Relaxed crystal structures

Bi4Se2S (R-3m), relaxed in r2SCAN+D4:
{"group": "R-3m", "cell": {"a": 4.228, "c": 41.022}, "sites": [["Bi", "6c", 0, 0, 0.1454], ["Bi", "6c", 0, 0, 0.291], ["Se", "6c", 0, 0, 0.4128], ["S", "3a", 0, 0, 0]]}

Bi4TeSe2 (R-3m), relaxed in r2SCAN+D4:
{"group": "R-3m", "cell": {"a": 4.337, "c": 41.538}, "sites": [["Bi", "6c", 0, 0, 0.1464], ["Bi", "6c", 0, 0, 0.2837], ["Se", "6c", 0, 0, 0.4182], ["Te", "3a", 0, 0, 0]]}

Bi4Te2S (R-3m), relaxed in r2SCAN+D4:
{"group": "R-3m", "cell": {"a": 4.348, "c": 42.387}, "sites": [["Bi", "6c", 0, 0, 0.1468], ["Bi", "6c", 0, 0, 0.2938], ["Te", "6c", 0, 0, 0.4138], ["S", "3a", 0, 0, 0]]}

Sb4Se2S (R-3m), relaxed in r2SCAN+D4:
{"group": "R-3m", "cell": {"a": 4.076, "c": 40.976}, "sites": [["Sb", "6c", 0, 0, 0.147], ["Sb", "6c", 0, 0, 0.2918], ["Se", "6c", 0, 0, 0.4121], ["S", "3a", 0, 0, 0]]}

Sb4Te2S (R-3m), relaxed in r2SCAN+D4:
{"group": "R-3m", "cell": {"a": 4.187, "c": 42.552}, "sites": [["Sb", "6c", 0, 0, 0.1482], ["Sb", "6c", 0, 0, 0.2948], ["Te", "6c", 0, 0, 0.4125], ["S", "3a", 0, 0, 0]]}

Sb4TeSe2 (R-3m), relaxed in r2SCAN+D4:
{"group": "R-3m", "cell": {"a": 4.185, "c": 41.186}, "sites": [["Sb", "6c", 0, 0, 0.1477], ["Sb", "6c", 0, 0, 0.2843], ["Se", "6c", 0, 0, 0.4181], ["Te", "3a", 0, 0, 0]]}
